Relaxed crystal structures

Zr4Re3 (P6/mmm), relaxed in r2SCAN:
{"group": "P6/mmm", "cell": {"a": 5.213, "c": 5.698}, "sites": [["Zr", "2c", "1/3", "2/3", 0], ["Zr", "2e", 0, 0, 0.246], ["Re", "3g", 0.5, 0, 0.5]]}

Zr2RuIrSb2 (P-4m2), relaxed in r2SCAN:
{"group": "P-4m2", "cell": {"a": 4.472, "c": 6.323}, "sites": [["Ru", "1a", 0, 0, 0], ["Ir", "1c", 0.5, 0.5, 0.5], ["Zr", "2g", 0, 0.5, 0.2507], ["Sb", "2g", 0, 0.5, 0.7564]]}

Zr2Ru2SbTe (P-4m2), relaxed in r2SCAN:
{"group": "P-4m2", "cell": {"a": 4.458, "c": 6.3}, "sites": [["Sb", "1a", 0, 0, 0], ["Te", "1c", 0.5, 0.5, 0.5], ["Zr", "1b", 0.5, 0.5, 0], ["Zr", "1d", 0, 0, 0.5], ["Ru", "2g", 0, 0.5, 0.2531]]}

Zr2RuRhSb2 (P-4m2), relaxed in r2SCAN:
{"group": "P-4m2", "cell": {"a": 4.464, "c": 6.299}, "sites": [["Ru", "1a", 0, 0, 0], ["Rh", "1c", 0.5, 0.5, 0.5], ["Zr", "2g", 0, 0.5, 0.2508], ["Sb", "2g", 0, 0.5, 0.7552]]}
